Relaxed point defects in YRu2Si2 (I4/mmm)

Each is one defect in a periodic cell, named by the atoms that it adds and removes. Nearby atoms may have rearranged, and its site needn't be the most stable one. Unless it was free, the lattice is the bulk crystal's, which may come from another functional.

One Y vacancy (Ru20Si20Y9), relaxed in r2SCAN:
49
Lattice="-8.332 4.166 0 -4.166 -8.332 0 4.166 0 9.5347" pbc="T T T"
Y -8.338 -4.163 0.001
Y -4.173 -4.178 0.001
Y -8.325 0.012 -0.001
Si -6.245 -6.254 1.262
Si -10.422 -2.088 1.26
Si -6.25 -2.083 1.271
Si -2.077 -2.08 1.264
Si -6.254 2.089 1.26
Ru -4.167 -6.268 2.382
Ru -10.436 -4.165 2.383
Ru -6.255 -4.168 2.378
Ru -2.084 -4.166 2.376
Ru -8.336 -2.073 2.378
Ru -4.164 -2.09 2.381
Ru 0.002 -2.065 2.384
Ru -6.243 0.002 2.376
Ru -2.062 -0.002 2.383
Ru -4.167 2.082 2.376
Si -8.35 -4.163 3.482
Si -4.17 -4.184 3.491
Si -8.331 0.017 3.492
Si -4.147 -0.001 3.49
Si 0.001 -0.002 3.509
Y -2.089 -6.249 4.766
Y -6.248 -2.081 4.764
Y -2.084 -2.085 4.771
Y -6.243 2.083 4.769
Y -2.083 2.083 4.767
Si -8.333 -4.164 6.026
Si -4.185 -4.165 6.045
Si -0.001 -4.183 6.043
Si -4.162 0.018 6.044
Si 0.018 -0.003 6.053
Ru -4.165 -6.248 7.159
Ru -6.27 -4.164 7.152
Ru -2.089 -4.168 7.158
Ru -8.334 -2.101 7.151
Ru -4.168 -2.076 7.154
Ru 0.004 -2.093 7.157
Ru -6.248 0 7.159
Ru -2.077 0.002 7.156
Ru 2.104 -0.001 7.152
Ru -4.165 2.102 7.153
Si -2.078 -6.255 8.275
Si -6.255 -2.086 8.271
Si -2.082 -2.083 8.264
Si 2.09 -2.078 8.275
Si -2.087 2.088 8.273
Y 0.006 -0.003 9.534

One Ru vacancy (Ru19Si20Y10), relaxed in r2SCAN:
49
Lattice="-8.332 4.166 0 -4.166 -8.332 0 4.166 0 9.5347" pbc="T T T"
Y -4.162 -4.161 0.017
Y 0.002 0.001 0.026
Si -2.081 -2.082 1.246
Si -6.209 -6.246 1.331
Si -10.456 -2.085 1.329
Si -6.253 -2.073 1.254
Si -6.237 2.071 1.258
Ru -10.406 -4.173 2.386
Ru -6.252 -4.159 2.389
Ru -2.075 -4.161 2.385
Ru -8.345 -2.083 2.384
Ru -4.166 -2.099 2.384
Ru 0.003 -2.069 2.382
Ru -6.248 -0.001 2.384
Ru -2.088 -0.005 2.387
Ru -4.149 2.082 2.396
Si -4.162 -4.209 3.445
Si 0.002 0.041 3.441
Si -8.329 -4.163 3.528
Si -8.32 0.005 3.512
Si -4.178 -0.009 3.517
Y -6.239 -6.248 4.754
Y -2.078 -6.249 4.753
Y -6.248 -2.076 4.788
Y -2.087 -2.083 4.783
Y -6.251 2.074 4.782
Si -8.329 -4.161 6.045
Si -4.165 -4.18 6.024
Si 0.001 -4.171 6.041
Si -4.172 -0.003 6.046
Si 0.008 0.018 6.013
Ru 0.002 -2.073 7.135
Ru -2.078 0.004 7.136
Ru -4.153 -6.249 7.156
Ru 0.001 -6.249 7.169
Ru -6.247 -4.169 7.158
Ru -2.081 -4.172 7.154
Ru -4.174 -2.094 7.154
Ru -6.254 -0.004 7.166
Ru 2.086 0.009 7.154
Ru -4.164 2.084 7.155
Si -2.071 -6.248 8.297
Si -6.258 -2.089 8.294
Si -2.08 -2.081 8.254
Si 2.08 -2.077 8.262
Si -2.076 2.079 8.265
Y -4.163 -4.171 9.525
Y -4.158 -0.009 9.517
Y -0.007 0.005 9.52

One Si vacancy (Ru20Si19Y10), relaxed in r2SCAN:
49
Lattice="-8.332 4.166 0 -4.166 -8.332 0 4.166 0 9.5347" pbc="T T T"
Y -8.372 -4.169 0.033
Y -4.173 -4.184 0.028
Y -8.324 0.025 0.03
Y -4.123 -0.003 0.032
Si -6.257 -6.246 1.281
Si -10.426 -2.096 1.294
Si -6.249 -2.083 1.265
Si -2.072 -2.07 1.293
Si -6.241 2.082 1.281
Ru -4.179 -6.261 2.365
Ru -6.274 -4.157 2.396
Ru -2.083 -4.166 2.392
Ru -8.344 -2.084 2.393
Ru -4.154 -2.084 2.393
Ru -6.223 -0.009 2.396
Ru -8.318 2.095 2.362
Ru -4.166 2.082 2.399
Ru -10.599 -4.177 2.455
Ru -1.9 0.012 2.453
Si -8.407 -4.164 3.486
Si -4.176 -4.177 3.492
Si -8.322 0.01 3.491
Si -4.091 -0.004 3.487
Y -6.247 -6.234 4.767
Y -2.096 -6.24 4.754
Y -6.245 -2.082 4.78
Y -2.076 -2.091 4.763
Y -6.252 2.064 4.764
Si -8.333 -4.166 6.029
Si -4.168 -4.156 6.038
Si 0.002 -4.171 6.038
Si -4.168 -0.005 6.037
Si -0.001 0 6.053
Ru -4.166 -6.252 7.135
Ru 0.001 -2.078 7.135
Ru -2.077 -0.001 7.139
Ru 2.079 0.001 7.138
Ru -0.001 -6.251 7.153
Ru -6.255 -4.166 7.154
Ru -2.083 -4.165 7.153
Ru -4.165 -2.083 7.163
Ru -6.247 -0.001 7.162
Ru -4.167 2.082 7.151
Si -2.09 -6.249 8.264
Si -6.251 -2.085 8.277
Si -2.076 -2.081 8.27
Si 2.08 -2.078 8.266
Si -2.078 2.077 8.262
Y -4.173 4.162 9.513
